Relaxed structures from a DFT study of BO adsorbed on Rh(211)

They can include metastable forms and reference structures, such as a clean host or a free molecule. Learned potentials proposed many of the starting structures, and made any amorphous part.

A slab (BORh72), relaxed in rev-vdW-DF2 with the first 36 atoms held:
74
Lattice="10.4379 0 0 -2.0876 10.227 0 0 0 22.5" pbc="T T F"
Rh 9.394 0.852 6
Rh 7.307 2.557 6
Rh 5.219 4.261 6
Rh 3.131 5.966 6
Rh 1.044 7.67 6
Rh -1.044 9.375 6
Rh 3.479 0 6.778
Rh 1.392 1.704 6.778
Rh -0.696 3.409 6.778
Rh 7.654 5.114 6.778
Rh 5.567 6.818 6.778
Rh 3.479 8.523 6.778
Rh 5.915 0.852 7.556
Rh 3.827 2.557 7.556
Rh 1.74 4.261 7.556
Rh -0.348 5.966 7.556
Rh 8.002 7.67 7.556
Rh 5.915 9.375 7.556
Rh 0 0 8.334
Rh 8.35 1.704 8.334
Rh 6.263 3.409 8.334
Rh 4.175 5.114 8.334
Rh 2.088 6.818 8.334
Rh 0 8.523 8.334
Rh 2.436 0.852 9.112
Rh 0.348 2.557 9.112
Rh 8.698 4.261 9.112
Rh 6.611 5.966 9.112
Rh 4.523 7.67 9.112
Rh 2.436 9.375 9.112
Rh 6.959 0 9.89
Rh 4.871 1.704 9.89
Rh 2.783 3.409 9.89
Rh 0.696 5.114 9.89
Rh -1.392 6.818 9.89
Rh 6.959 8.523 9.89
Rh 9.385 0.841 10.639
Rh 7.28 2.551 10.626
Rh 3.125 5.958 10.647
Rh -1.044 9.347 10.626
Rh 5.202 4.252 10.655
Rh 1.038 7.652 10.655
Rh 1.367 1.681 11.418
Rh 9.725 3.38 11.418
Rh 7.633 5.09 11.401
Rh 5.55 6.799 11.399
Rh 3.465 8.502 11.399
Rh 1.373 10.201 11.401
Rh 5.922 0.848 12.182
Rh 3.823 2.561 12.178
Rh 1.739 4.261 12.178
Rh -0.343 5.962 12.178
Rh 7.997 7.676 12.182
Rh 5.909 9.368 12.176
Rh 8.316 1.738 13.005
Rh 6.256 3.414 13.021
Rh 4.176 5.117 13.045
Rh 2.09 6.819 13.045
Rh 0.006 8.517 13.021
Rh -2.048 10.2 13.005
Rh 2.457 0.839 13.708
Rh 8.681 4.28 13.708
Rh 6.607 5.989 13.701
Rh 4.508 7.652 13.698
Rh 2.459 9.375 13.701
Rh 0.307 2.506 13.827
Rh 4.84 1.671 14.416
Rh 2.742 3.354 14.414
Rh 0.65 5.062 14.414
Rh 9.02 6.781 14.416
Rh 6.962 8.485 14.477
Rh 4.834 10.223 14.477
B 9.448 0.918 14.611
O 8.849 0.185 15.552

A slab (BORh72), relaxed in rev-vdW-DF2 with the first 36 atoms held:
74
Lattice="10.4379 0 0 -2.0876 10.227 0 0 0 22.5" pbc="T T F"
Rh 9.394 0.852 6
Rh 7.307 2.557 6
Rh 5.219 4.261 6
Rh 3.131 5.966 6
Rh 1.044 7.67 6
Rh -1.044 9.375 6
Rh 3.479 0 6.778
Rh 1.392 1.704 6.778
Rh -0.696 3.409 6.778
Rh 7.654 5.114 6.778
Rh 5.567 6.818 6.778
Rh 3.479 8.523 6.778
Rh 5.915 0.852 7.556
Rh 3.827 2.557 7.556
Rh 1.74 4.261 7.556
Rh -0.348 5.966 7.556
Rh 8.002 7.67 7.556
Rh 5.915 9.375 7.556
Rh 0 0 8.334
Rh 8.35 1.704 8.334
Rh 6.263 3.409 8.334
Rh 4.175 5.114 8.334
Rh 2.088 6.818 8.334
Rh 0 8.523 8.334
Rh 2.436 0.852 9.112
Rh 0.348 2.557 9.112
Rh 8.698 4.261 9.112
Rh 6.611 5.966 9.112
Rh 4.523 7.67 9.112
Rh 2.436 9.375 9.112
Rh 6.959 0 9.89
Rh 4.871 1.704 9.89
Rh 2.783 3.409 9.89
Rh 0.696 5.114 9.89
Rh -1.392 6.818 9.89
Rh 6.959 8.523 9.89
Rh 9.392 0.834 10.63
Rh 7.298 2.546 10.635
Rh 5.202 4.255 10.63
Rh 3.114 5.955 10.654
Rh 1.034 7.658 10.657
Rh -1.052 9.356 10.654
Rh 1.374 1.681 11.398
Rh 9.72 3.385 11.409
Rh 7.636 5.087 11.409
Rh 5.547 6.796 11.398
Rh 3.459 8.496 11.401
Rh 1.37 10.202 11.401
Rh 5.906 0.842 12.17
Rh 3.829 2.555 12.181
Rh 1.737 4.26 12.181
Rh -0.38 5.927 12.204
Rh 8.002 7.667 12.181
Rh 5.913 9.376 12.181
Rh 8.369 1.685 12.978
Rh 6.24 3.424 12.978
Rh 4.168 5.115 13.026
Rh 2.081 6.82 13.042
Rh 0.003 8.516 13.041
Rh -2.084 10.221 13.026
Rh 2.431 0.839 13.696
Rh 0.363 2.545 13.698
Rh 6.596 5.979 13.698
Rh 4.511 7.663 13.696
Rh 2.438 9.379 13.707
Rh 8.669 4.226 13.813
Rh 6.959 0.032 14.44
Rh 4.902 1.712 14.44
Rh 2.762 3.362 14.417
Rh 0.678 5.075 14.422
Rh 9.012 6.793 14.422
Rh 6.917 8.492 14.417
B 7.088 2.287 14.76
O 7.775 3.131 15.482
